Relaxed structures: Pbcn W2C(101) on Fm-3m VN(100)

2 cells of W2C(101) on 10 of VN(100), with [010] along [011]; the film is strained by +3.4% and −4.4% in the plane and +1.1% along its normal. The learned potential PET-MAD placed the film on the substrate, for up to three pairs of terminations. DFT then relaxed up to 6 Å on each side of the interface, with the rest of the substrate held and the rest of the film rigid, and the same atoms of each slab alone.

The interface (28 C, 60 N, 60 V and 56 W atoms), relaxed in r2SCAN+rVV10:
204
Lattice="5.7975 0 0 0 14.4937 0 0 0 38.4" pbc="T T F"
N 0.005 0.003 7.571
N 2.903 0.003 7.571
N 0.005 2.902 7.571
N 2.903 2.902 7.571
N 0.005 5.801 7.571
N 2.903 5.801 7.571
N 0.005 8.699 7.571
N 2.903 8.699 7.571
N 0.005 11.598 7.571
N 2.903 11.598 7.571
V 1.45 1.45 7.819
V 4.349 1.45 7.819
V 1.45 4.349 7.819
V 4.349 4.349 7.819
V 1.45 7.248 7.819
V 4.349 7.248 7.819
V 1.45 10.147 7.819
V 4.349 10.147 7.819
V 1.45 13.045 7.819
V 4.349 13.045 7.819
V 0.002 2.895 9.621
V 2.901 2.895 9.621
V 0.002 5.794 9.621
V 2.901 5.794 9.621
V 0.002 8.693 9.621
V 2.901 8.693 9.621
V 0.002 11.591 9.621
V 2.901 11.591 9.621
V 0.002 14.49 9.621
V 2.901 14.49 9.621
N 1.453 1.447 9.732
N 4.352 1.447 9.732
N 1.453 4.346 9.732
N 4.352 4.346 9.732
N 1.453 7.245 9.732
N 4.352 7.245 9.732
N 1.453 10.143 9.732
N 4.352 10.143 9.732
N 1.453 13.042 9.732
N 4.352 13.042 9.732
N 0 0 11.767
N 2.899 0 11.767
V 1.449 1.449 11.767
V 4.348 1.449 11.767
N 0 2.899 11.767
N 2.899 2.899 11.767
V 1.449 4.348 11.767
V 4.348 4.348 11.767
N 0 5.798 11.767
N 2.899 5.798 11.767
V 1.449 7.247 11.767
V 4.348 7.247 11.767
N 0 8.696 11.767
N 2.899 8.696 11.767
V 1.449 10.146 11.767
V 4.348 10.146 11.767
N 0 11.595 11.767
N 2.899 11.595 11.767
V 1.449 13.044 11.767
V 4.348 13.044 11.767
N 4.357 1.583 13.701
V 0.212 2.957 13.689
V 2.686 2.951 13.688
V 2.798 8.802 13.746
N 1.476 13.104 13.746
V 3.134 14.473 13.715
V 5.614 14.477 13.731
N 1.447 1.369 13.764
N 4.347 4.304 13.77
V 2.962 5.803 13.838
V 5.656 5.884 13.794
N 1.414 7.276 13.839
N 4.25 7.326 13.801
N 4.362 10.154 13.81
V 2.807 11.536 13.756
V 0.194 11.552 13.779
N 4.371 12.896 13.809
N 1.433 4.496 13.851
N 1.402 10.08 13.903
V 5.701 8.619 14.049
N 2.891 0.025 15.708
V 4.407 1.451 15.651
N 2.886 2.877 15.736
V 4.262 4.322 15.733
V 1.524 12.955 15.707
N 5.793 14.44 15.733
V 1.42 1.468 15.803
N 0.017 2.962 15.771
N 0.002 5.765 15.847
V 4.481 7.323 15.822
V 4.373 10.015 15.765
V 4.208 12.996 15.831
V 1.55 4.414 15.948
N 2.932 5.895 15.851
N 2.916 11.499 15.914
N 5.786 11.597 15.88
V 1.375 7.307 16
N 2.921 8.712 16.003
N 0.039 8.769 16.136
V 1.438 10.229 16.233
V 2.946 0.174 17.64
V 5.796 0.191 17.638
N 4.306 1.484 17.645
V 5.79 2.663 17.692
V 2.824 2.854 17.718
N 1.462 13.227 17.724
V 0.153 5.644 17.849
V 2.849 5.554 17.793
N 4.334 13.172 17.837
N 1.484 1.424 17.936
N 4.327 4.182 17.932
N 4.358 7.078 17.903
V 0.2 11.689 17.893
N 1.407 4.123 18.025
N 1.453 7.288 17.954
V 2.81 11.718 17.962
N 4.363 10.338 18.056
N 1.463 10.074 18.219
V 3.112 8.684 18.351
V 5.634 8.69 18.383
W 1.477 13.528 19.753
W 4.294 13.79 19.838
W 4.246 6.639 19.928
W 1.456 6.716 19.85
C 5.724 5.197 19.986
C 4.284 8.659 20.01
C 5.757 12.158 19.978
C 4.292 1.367 20.078
W 4.306 3.49 20.094
W 4.311 10.699 20.144
W 1.403 3.784 20.161
W 1.442 10.674 20.172
W 0.085 1.357 21.376
W 2.906 1.26 21.546
W 0.009 8.572 21.455
C 2.879 3.391 21.64
W 2.873 8.517 21.591
C 2.903 10.652 21.699
C 1.404 14.254 21.761
C 1.402 7.023 21.899
W 2.865 5.504 21.991
W 5.764 12.737 22.047
W 2.88 12.751 22.005
W 5.77 5.515 22.078
W 4.272 3.197 23.241
W 1.381 3.286 23.161
W 1.374 10.522 23.173
W 4.27 10.46 23.288
C 5.782 1.733 23.444
C 4.281 5.348 23.507
C 5.762 8.991 23.506
C 4.296 12.616 23.509
W 4.285 0.276 23.741
W 1.36 0.171 23.818
W 4.289 7.493 23.765
W 1.353 7.457 23.891
W 2.883 5.135 25.009
W 5.784 5.207 24.954
W 2.883 12.382 25.009
W 5.784 12.454 24.954
C 2.878 0.052 25.26
C 1.386 3.678 25.26
C 2.878 7.298 25.26
C 1.386 10.925 25.26
W 2.881 2.219 25.511
W 2.881 9.466 25.511
W 5.785 2.148 25.572
W 5.785 9.395 25.572
W 1.399 7.172 26.72
W 1.399 14.419 26.72
W 4.295 7.112 26.779
W 4.295 14.359 26.779
C 4.296 2.025 27
C 4.296 9.272 27
C 5.776 5.668 27.069
C 5.776 12.915 27.069
W 1.394 4.146 27.325
W 4.314 4.176 27.276
W 1.394 11.393 27.325
W 4.314 11.423 27.276
W 2.89 1.838 28.533
W 5.738 1.891 28.497
W 2.89 9.085 28.533
W 5.738 9.138 28.497
C 1.38 0.367 28.775
C 2.888 3.987 28.78
C 1.38 7.614 28.775
C 2.888 11.234 28.78
W 2.865 6.118 29.014
W 2.865 13.365 29.014
W 0.004 6.048 29.18
W 0.004 13.295 29.18
W 1.27 3.663 30.054
W 1.27 10.91 30.054
W 4.363 3.933 30.22
W 4.363 11.18 30.22
W 4.216 0.755 30.615
C 4.244 5.951 30.642
W 4.216 8.002 30.615
C 4.244 13.198 30.642
W 1.441 1.016 30.676
W 1.441 8.263 30.676
C 5.608 2.332 30.835
C 5.608 9.579 30.835

The strained slab of Pbcn W2C(101) alone (28 C and 56 W atoms), relaxed in r2SCAN+rVV10:
84
Lattice="5.7975 0 0 0 14.4937 0 0 0 25.6" pbc="T T F"
C 5.672 5.138 7.16
C 5.672 12.384 7.16
C 4.267 1.571 7.405
W 1.498 6.434 7.407
C 4.267 8.817 7.405
W 1.498 13.681 7.407
W 4.316 6.748 7.501
W 4.316 13.995 7.501
W 4.392 3.566 7.821
W 4.392 10.813 7.821
W 1.276 3.778 8.06
W 1.276 11.025 8.06
W 0.076 1.422 8.882
W 0.075 8.668 8.882
W 2.926 1.387 9.058
W 2.926 8.634 9.058
C 2.944 3.508 9.28
C 1.453 7.12 9.293
C 2.943 10.755 9.28
C 1.453 14.367 9.293
W 2.954 5.647 9.516
W 2.954 12.894 9.516
W 0.011 5.592 9.553
W 0.01 12.838 9.553
W 1.44 3.327 10.731
W 1.44 10.574 10.731
W 4.352 3.349 10.796
W 4.352 10.596 10.796
C 0.005 1.838 10.981
C 4.345 5.496 11.044
C 0.005 9.085 10.981
C 4.345 12.743 11.044
W 4.33 0.4 11.301
W 4.33 7.647 11.301
W 1.429 0.325 11.354
W 1.429 7.571 11.354
W 0.035 5.329 12.492
W 2.932 5.257 12.546
W 2.932 12.504 12.546
W 0.035 12.576 12.492
C 2.927 0.173 12.797
C 1.435 3.8 12.797
C 2.927 7.42 12.797
C 1.435 11.046 12.797
W 2.929 2.34 13.048
W 2.929 9.587 13.048
W 0.036 2.27 13.109
W 0.036 9.517 13.109
W 1.448 0.047 14.257
W 4.344 7.234 14.316
W 1.448 7.294 14.257
W 4.344 14.481 14.316
C 4.344 2.147 14.537
C 4.344 9.394 14.537
C 0.027 5.79 14.606
C 0.027 13.037 14.606
W 4.362 4.298 14.814
W 4.362 11.544 14.814
W 1.443 4.268 14.862
W 1.443 11.515 14.862
W 5.787 2.013 16.034
W 5.787 9.26 16.034
W 2.939 1.96 16.07
W 2.939 9.207 16.07
C 1.429 0.489 16.312
C 2.936 4.109 16.317
C 1.429 7.735 16.312
C 2.936 11.356 16.317
W 2.914 6.24 16.551
W 2.914 13.487 16.551
W 0.053 6.17 16.717
W 0.053 13.416 16.717
W 1.318 3.785 17.591
W 1.318 11.032 17.591
W 4.412 4.055 17.757
W 4.412 11.302 17.757
W 4.265 0.877 18.152
W 1.49 1.138 18.213
C 4.292 6.073 18.18
W 4.265 8.124 18.152
W 1.49 8.385 18.213
C 4.292 13.32 18.18
C 5.657 2.454 18.372
C 5.657 9.7 18.372

The interface (28 C, 60 N, 60 V and 56 W atoms), relaxed in r2SCAN+rVV10:
204
Lattice="5.7975 0 0 0 14.4937 0 0 0 38.4" pbc="T T F"
N 0.005 0.003 7.309
N 2.903 0.003 7.309
N 0.005 2.902 7.309
N 2.903 2.902 7.309
N 0.005 5.801 7.309
N 2.903 5.801 7.309
N 0.005 8.699 7.309
N 2.903 8.699 7.309
N 0.005 11.598 7.309
N 2.903 11.598 7.309
V 1.45 1.45 7.557
V 4.349 1.45 7.557
V 1.45 4.349 7.557
V 4.349 4.349 7.557
V 1.45 7.248 7.557
V 4.349 7.248 7.557
V 1.45 10.147 7.557
V 4.349 10.147 7.557
V 1.45 13.045 7.557
V 4.349 13.045 7.557
V 0.002 2.895 9.359
V 2.901 2.895 9.359
V 0.002 5.794 9.359
V 2.901 5.794 9.359
V 0.002 8.693 9.359
V 2.901 8.693 9.359
V 0.002 11.591 9.359
V 2.901 11.591 9.359
V 0.002 14.49 9.359
V 2.901 14.49 9.359
N 1.453 1.447 9.47
N 4.352 1.447 9.47
N 1.453 4.346 9.47
N 4.352 4.346 9.47
N 1.453 7.245 9.47
N 4.352 7.245 9.47
N 1.453 10.143 9.47
N 4.352 10.143 9.47
N 1.453 13.042 9.47
N 4.352 13.042 9.47
N 0 0 11.505
N 2.899 0 11.505
V 1.449 1.449 11.505
V 4.348 1.449 11.505
N 0 2.899 11.505
N 2.899 2.899 11.505
V 1.449 4.348 11.505
V 4.348 4.348 11.505
N 0 5.798 11.505
N 2.899 5.798 11.505
V 1.449 7.247 11.505
V 4.348 7.247 11.505
N 0 8.696 11.505
N 2.899 8.696 11.505
V 1.449 10.146 11.505
V 4.348 10.146 11.505
N 0 11.595 11.505
N 2.899 11.595 11.505
V 1.449 13.044 11.505
V 4.348 13.044 11.505
V 5.676 2.717 13.435
V 3.139 8.67 13.45
N 1.461 10.076 13.434
V 5.667 0.215 13.461
N 1.357 4.213 13.531
V 2.747 5.686 13.536
N 4.346 7.074 13.466
N 1.452 7.296 13.488
V 5.598 8.67 13.455
N 4.353 10.262 13.527
V 0.172 11.654 13.482
V 2.773 11.688 13.458
V 2.851 14.419 13.495
N 1.455 1.46 13.584
N 4.17 1.466 13.629
N 4.332 4.319 13.586
V 0.141 5.749 13.588
N 4.358 13.062 13.559
N 1.382 13.163 13.581
V 2.845 2.958 13.761
V 1.338 7.195 15.44
V 4.415 7.275 15.439
N 2.872 8.688 15.439
V 1.439 10.259 15.381
V 1.441 4.48 15.528
N 5.795 8.746 15.466
N 5.748 11.594 15.535
N 2.885 11.668 15.529
N 0.004 0.07 15.594
V 1.619 1.471 15.636
N 2.889 5.844 15.58
V 4.293 10.194 15.579
N 0.005 2.896 15.697
V 4.275 4.239 15.67
N 5.72 5.747 15.651
V 1.326 13.039 15.694
V 4.402 13.082 15.685
N 2.901 14.432 15.665
V 4.327 1.496 15.765
N 2.849 2.95 15.834
V 3.006 8.791 17.342
V 5.648 8.792 17.388
N 1.443 10.067 17.352
N 4.306 7.343 17.486
N 1.387 7.392 17.511
V 2.869 11.411 17.453
V 5.794 11.379 17.499
N 1.48 1.308 17.623
V 5.653 14.423 17.581
V 3.198 0.029 17.676
V 5.714 2.881 17.716
N 1.363 4.548 17.669
V 2.862 5.956 17.708
V 5.688 6.002 17.689
N 1.362 12.852 17.663
N 4.335 12.866 17.727
N 4.341 1.533 17.818
N 4.238 4.382 17.812
N 4.311 10.142 17.763
V 2.598 3.042 18.132
W 1.418 8.002 19.488
W 1.386 0.893 19.612
C 1.203 2.913 19.634
C 2.881 6.436 19.635
C 1.315 10.076 19.742
W 1.322 12.296 19.727
C 2.785 13.943 19.665
W 4.198 4.899 19.814
W 1.313 4.968 19.784
W 4.208 12.539 19.779
W 2.926 10.148 20.996
W 2.878 2.846 21.052
C 4.282 8.594 21.239
W 5.755 10.071 21.193
C 4.287 1.355 21.271
W 5.734 2.817 21.251
C 5.706 4.994 21.293
C 5.718 12.217 21.261
W 5.726 7.121 21.542
W 2.896 7.07 21.587
W 5.693 14.342 21.573
W 2.902 14.376 21.702
W 4.258 4.804 22.787
W 1.343 11.998 22.849
W 4.251 12.079 22.768
W 1.35 4.769 22.852
C 1.357 6.921 23.045
C 2.828 3.289 23.102
C 2.84 10.533 23.058
C 1.339 14.147 23.081
W 1.347 1.796 23.326
W 1.347 9.053 23.312
W 4.23 1.769 23.423
W 4.231 8.993 23.391
W 2.854 6.766 24.526
W 2.847 13.984 24.55
W 5.756 6.731 24.608
W 5.747 13.97 24.613
C 5.748 1.615 24.845
C 4.256 5.241 24.845
C 5.748 8.861 24.845
C 4.256 12.488 24.845
W 5.75 3.782 25.096
W 5.75 11.028 25.096
W 2.857 3.711 25.157
W 2.857 10.958 25.157
W 1.372 1.447 26.349
W 4.278 1.497 26.305
W 1.372 8.694 26.349
W 4.278 8.744 26.305
C 1.368 3.604 26.596
C 2.853 7.216 26.583
C 1.368 10.851 26.596
C 2.853 14.463 26.583
W 4.253 5.697 26.935
W 1.367 5.755 26.892
W 4.253 12.944 26.935
W 1.367 13.002 26.892
W 5.779 3.431 28.131
W 2.831 3.467 28.07
W 2.831 10.714 28.07
W 5.779 10.678 28.131
C 4.294 1.968 28.354
C 5.729 5.584 28.405
C 4.294 9.215 28.354
C 5.729 12.831 28.405
W 2.825 0.477 28.637
W 2.825 7.723 28.637
W 5.774 0.462 28.754
W 5.774 7.709 28.754
W 4.147 5.323 29.761
W 1.468 5.411 29.794
W 4.147 12.57 29.761
W 1.468 12.658 29.794
C 1.369 0.234 30.348
W 1.286 2.384 30.255
W 4.283 2.441 30.327
C 1.369 7.481 30.348
W 1.286 9.631 30.255
W 4.283 9.688 30.327
C 2.766 3.86 30.372
C 2.766 11.107 30.372
W 3.238 0.162 31.084
W 3.238 7.409 31.084

The strained slab of Pbcn W2C(101) alone (28 C and 56 W atoms), relaxed in r2SCAN+rVV10:
84
Lattice="5.7975 0 0 0 14.4937 0 0 0 25.6" pbc="T T F"
C 2.65 6.525 6.954
C 2.65 13.771 6.954
C 1.278 2.921 7.149
C 1.278 10.168 7.149
W 1.352 0.827 7.219
W 1.352 8.073 7.218
W 1.313 4.974 7.51
W 1.313 12.221 7.51
W 4.102 5.279 7.679
W 4.102 12.525 7.679
W 2.842 2.93 8.618
W 2.842 10.177 8.618
W 5.688 2.884 8.729
W 5.688 10.13 8.729
C 4.243 1.428 8.781
C 4.243 8.675 8.781
C 5.729 5.036 8.947
C 5.728 12.283 8.947
W 2.802 7.226 9.093
W 5.653 7.21 9.1
W 2.803 14.473 9.093
W 5.653 14.457 9.1
W 4.249 4.826 10.358
W 1.344 4.868 10.444
W 1.344 12.115 10.444
W 4.249 12.073 10.358
C 2.788 3.349 10.649
C 1.318 7.004 10.611
C 2.788 10.596 10.649
C 1.318 14.25 10.612
W 1.309 1.875 10.89
W 1.309 9.121 10.89
W 4.207 1.842 10.981
W 4.207 9.089 10.981
W 2.837 6.838 12.091
W 2.837 14.085 12.091
W 5.726 6.786 12.195
W 5.726 14.033 12.195
C 5.714 1.676 12.419
C 4.222 5.302 12.419
C 5.714 8.923 12.419
C 4.222 12.549 12.419
W 2.823 3.773 12.731
W 5.717 3.843 12.67
W 2.823 11.02 12.731
W 5.717 11.09 12.67
W 1.338 1.509 13.923
W 4.244 1.559 13.88
W 1.338 8.756 13.923
W 4.244 8.806 13.88
C 2.819 0.03 14.157
C 1.335 3.666 14.17
C 2.819 7.277 14.157
C 1.335 10.913 14.17
W 1.333 5.816 14.466
W 4.219 5.759 14.509
W 4.219 13.005 14.509
W 1.333 13.063 14.466
W 2.797 3.529 15.644
W 2.797 10.776 15.644
W 5.745 3.492 15.705
W 5.745 10.739 15.705
C 4.26 2.03 15.928
C 4.26 9.277 15.928
C 5.695 5.646 15.979
C 5.695 12.892 15.979
W 2.791 0.538 16.211
W 2.791 7.785 16.211
W 5.74 0.524 16.328
W 5.74 7.771 16.328
W 4.113 5.385 17.335
W 4.113 12.632 17.335
W 1.434 5.473 17.368
W 1.434 12.72 17.368
W 1.253 2.446 17.829
W 1.253 9.693 17.829
C 1.335 0.295 17.922
W 4.249 2.503 17.901
C 2.732 3.921 17.946
C 1.335 7.542 17.922
W 4.249 9.75 17.901
C 2.732 11.168 17.946
W 3.204 0.224 18.658
W 3.204 7.47 18.658

The interface (28 C, 60 N, 60 V and 56 W atoms), relaxed in r2SCAN+rVV10:
204
Lattice="5.7975 0 0 0 14.4937 0 0 0 38.4" pbc="T T F"
N 0.005 0.003 7.359
N 2.903 0.003 7.359
N 0.005 2.902 7.359
N 2.903 2.902 7.359
N 0.005 5.801 7.359
N 2.903 5.801 7.359
N 0.005 8.699 7.359
N 2.903 8.699 7.359
N 0.005 11.598 7.359
N 2.903 11.598 7.359
V 1.45 1.45 7.608
V 4.349 1.45 7.608
V 1.45 4.349 7.608
V 4.349 4.349 7.608
V 1.45 7.248 7.608
V 4.349 7.248 7.608
V 1.45 10.147 7.608
V 4.349 10.147 7.608
V 1.45 13.045 7.608
V 4.349 13.045 7.608
V 0.002 2.895 9.409
V 2.901 2.895 9.409
V 0.002 5.794 9.409
V 2.901 5.794 9.409
V 0.002 8.693 9.409
V 2.901 8.693 9.409
V 0.002 11.591 9.409
V 2.901 11.591 9.409
V 0.002 14.49 9.409
V 2.901 14.49 9.409
N 1.453 1.447 9.52
N 4.352 1.447 9.52
N 1.453 4.346 9.52
N 4.352 4.346 9.52
N 1.453 7.245 9.52
N 4.352 7.245 9.52
N 1.453 10.143 9.52
N 4.352 10.143 9.52
N 1.453 13.042 9.52
N 4.352 13.042 9.52
N 0 0 11.555
N 2.899 0 11.555
V 1.449 1.449 11.555
V 4.348 1.449 11.555
N 0 2.899 11.555
N 2.899 2.899 11.555
V 1.449 4.348 11.555
V 4.348 4.348 11.555
N 0 5.798 11.555
N 2.899 5.798 11.555
V 1.449 7.247 11.555
V 4.348 7.247 11.555
N 0 8.696 11.555
N 2.899 8.696 11.555
V 1.449 10.146 11.555
V 4.348 10.146 11.555
N 0 11.595 11.555
N 2.899 11.595 11.555
V 1.449 13.044 11.555
V 4.348 13.044 11.555
V 2.729 2.894 13.538
N 4.372 4.316 13.532
V 5.711 5.945 13.488
V 5.712 8.519 13.538
V 2.813 8.927 13.544
V 5.718 11.655 13.546
V 3.074 14.416 13.534
V 5.708 14.367 13.488
N 1.462 1.31 13.585
N 4.382 1.487 13.572
V 0.21 2.864 13.562
N 1.439 4.464 13.557
V 3.021 5.839 13.564
N 1.472 7.252 13.629
N 1.263 10.129 13.58
N 4.384 10.13 13.623
V 2.809 11.384 13.55
N 4.281 12.938 13.641
N 1.453 13.013 13.617
N 4.236 7.302 13.678
N 2.912 2.879 15.531
V 1.335 4.253 15.544
V 4.316 4.471 15.512
V 4.587 1.462 15.599
N 0.001 2.922 15.612
N 5.759 5.851 15.614
N 2.86 8.719 15.57
V 1.341 10.236 15.646
N 2.871 11.575 15.582
N 5.789 11.625 15.64
N 5.794 14.404 15.605
N 2.936 14.487 15.573
V 1.411 1.423 15.658
N 2.855 5.732 15.709
V 1.546 7.16 15.719
N 5.745 8.637 15.656
V 4.397 10.211 15.728
V 1.463 13.057 15.827
V 4.205 7.226 15.874
V 4.346 12.969 15.855
V 2.837 3.199 17.431
V 2.504 8.691 17.478
V 2.89 14.191 17.5
V 0.141 0.06 17.588
N 4.445 1.492 17.561
N 4.373 4.298 17.559
V 5.782 5.638 17.595
V 0.074 8.688 17.571
N 1.347 10.24 17.64
N 1.631 1.438 17.656
N 1.341 4.307 17.654
N 4.252 10.138 17.674
V 2.913 5.718 17.874
N 1.37 7.13 17.865
N 4.444 12.976 17.918
N 4.298 7.321 17.965
N 1.428 12.951 18.004
V 5.688 2.973 18.291
V 5.74 11.445 18.419
V 2.829 11.507 18.395
W 3.318 1.498 19.246
W 3.858 9.002 19.45
C 2.964 5.088 20.043
W 4.555 6.487 19.983
W 1.524 6.717 19.966
W 1.475 13.747 20.03
W 4.52 13.716 19.958
C 1.778 8.747 20.206
C 1.559 1.349 20.341
C 3.014 12.311 20.286
W 4.48 3.592 20.526
W 1.654 3.457 20.593
W 1.739 10.721 20.736
W 4.649 11.027 20.706
W 0.148 8.471 21.674
W 0.152 1.188 21.804
W 3.061 1.191 21.864
W 3.046 8.389 21.907
C 0.136 3.34 22.008
C 4.524 6.927 22.07
C 4.506 14.215 22.1
C 0.231 10.574 22.15
W 0.165 5.48 22.295
W 2.989 5.505 22.258
W 0.166 12.791 22.397
W 3.034 12.76 22.381
W 4.461 3.211 23.493
W 4.489 10.437 23.539
W 1.576 3.176 23.552
W 1.624 10.424 23.652
C 1.59 5.297 23.82
C 3.055 1.706 23.887
C 3.085 8.918 23.915
C 1.599 12.565 23.867
W 1.558 0.228 24.094
W 1.581 7.417 24.094
W 4.471 0.169 24.185
W 4.496 7.366 24.153
W 3.078 5.162 25.302
W 3.078 12.409 25.302
W 0.177 5.09 25.357
W 0.177 12.337 25.357
C 0.172 0.007 25.608
C 4.477 3.633 25.607
C 0.172 7.253 25.608
C 4.477 10.88 25.607
W 3.078 2.103 25.919
W 0.174 2.174 25.859
W 0.174 9.421 25.859
W 3.078 9.35 25.919
W 4.48 7.129 27.047
W 4.48 14.376 27.047
W 1.58 7.097 27.124
W 1.58 14.344 27.124
C 1.59 1.98 27.402
C 3.059 5.624 27.381
C 1.59 9.226 27.402
C 3.059 12.871 27.381
W 1.618 4.107 27.605
W 1.618 11.354 27.605
W 4.503 4.123 27.663
W 4.503 11.369 27.663
W 0.141 1.741 28.938
W 3.062 1.746 28.925
W 0.141 8.988 28.938
W 3.062 8.993 28.925
C 0.176 3.935 29.1
C 0.176 11.182 29.1
C 4.495 0.289 29.266
W 0.159 6.109 29.282
C 4.495 7.536 29.266
W 0.159 13.355 29.282
W 3.083 6.029 29.433
W 3.083 13.275 29.433
W 4.303 3.668 30.338
W 4.303 10.915 30.338
W 1.555 3.999 30.572
W 1.555 11.246 30.572
W 1.609 0.868 30.869
C 1.496 6.024 30.927
W 1.609 8.115 30.869
C 1.496 13.271 30.927
C 2.888 2.414 31.086
C 2.888 9.661 31.086

The strained slab of Pbcn W2C(101) alone (28 C and 56 W atoms), relaxed in r2SCAN+rVV10:
84
Lattice="5.7975 0 0 0 14.4937 0 0 0 25.6" pbc="T T F"
W 3.539 1.556 6.905
W 3.539 8.803 6.905
C 3.068 5.111 7.592
C 3.068 12.358 7.592
C 1.666 1.531 7.664
W 4.548 6.566 7.691
C 1.666 8.778 7.664
W 4.548 13.813 7.691
W 1.591 6.599 7.805
W 1.591 13.846 7.805
W 1.724 3.602 8.242
W 1.724 10.849 8.242
W 4.392 3.619 8.315
W 4.392 10.866 8.315
W 0.285 1.266 9.298
W 0.285 8.513 9.298
W 3.143 1.303 9.36
W 3.143 8.55 9.359
C 0.214 3.408 9.638
C 0.214 10.655 9.638
C 4.573 7.026 9.682
C 4.573 14.273 9.682
W 0.262 5.574 9.886
W 0.262 12.821 9.886
W 3.136 5.51 9.962
W 3.136 12.756 9.962
W 4.541 3.265 11.084
W 4.541 10.512 11.084
W 1.635 3.252 11.162
W 1.635 10.499 11.162
C 3.105 1.776 11.444
C 1.645 5.39 11.413
C 3.105 9.023 11.444
C 1.645 12.637 11.413
W 1.621 0.293 11.671
W 4.526 0.257 11.742
W 1.621 7.54 11.671
W 4.526 7.504 11.742
W 0.231 5.177 12.93
W 3.131 5.249 12.875
W 0.231 12.424 12.93
W 3.131 12.496 12.875
C 0.226 0.093 13.181
C 4.531 3.719 13.18
C 0.226 7.34 13.181
C 4.531 10.966 13.18
W 0.228 2.26 13.432
W 0.228 9.507 13.432
W 3.132 2.19 13.492
W 3.132 9.437 13.492
W 4.534 7.215 14.62
W 4.534 14.462 14.62
W 1.633 7.183 14.697
W 1.633 14.43 14.697
C 1.644 2.066 14.975
C 3.113 5.71 14.954
C 1.644 9.313 14.975
C 3.113 12.957 14.954
W 1.672 4.194 15.178
W 4.557 4.209 15.236
W 1.672 11.441 15.178
W 4.557 11.456 15.236
W 0.195 1.828 16.511
W 3.116 1.832 16.498
W 0.195 9.075 16.511
W 3.116 9.079 16.498
C 0.23 4.022 16.673
C 0.23 11.268 16.673
C 4.549 0.375 16.839
C 4.549 7.622 16.839
W 0.213 6.195 16.855
W 0.213 13.442 16.855
W 3.137 6.115 17.006
W 3.137 13.362 17.006
W 4.356 3.755 17.911
W 4.356 11.002 17.911
W 1.609 4.086 18.145
W 1.609 11.332 18.145
W 1.663 0.955 18.442
W 1.663 8.201 18.442
C 1.549 6.111 18.5
C 1.549 13.358 18.5
C 2.942 2.501 18.659
C 2.942 9.748 18.659
